Relaxed crystal structures

Cu2SnBr6 (R-3), relaxed in HSE06:
{"group": "R-3", "cell": {"a": 6.837, "c": 21.014}, "sites": [["Cu", "6c", 0, 0, 0.274], ["Sn", "3a", 0, 0, 0], ["Br", "18f", 0.0036, 0.3146, 0.0736]]}

Cs2SnBr6 (Fm-3m), relaxed in HSE06:
{"group": "Fm-3m", "cell": {"a": 11.152}, "sites": [["Cs", "8c", 0.25, 0.25, 0.25], ["Sn", "4a", 0, 0, 0], ["Br", "24e", 0.2349, 0, 0]]}

SnP2Se6 (R3), relaxed in HSE06:
{"group": "R3", "cell": {"a": 6.438, "c": 22.261}, "sites": [["Sn", "3a", 0, 0, 0], ["P", "3a", 0, 0, 0.2829], ["P", "3a", 0, 0, 0.383], ["Se", "9b", 0.0021, 0.6486, 0.5882], ["Se", "9b", 0.0175, 0.3324, 0.078]]}
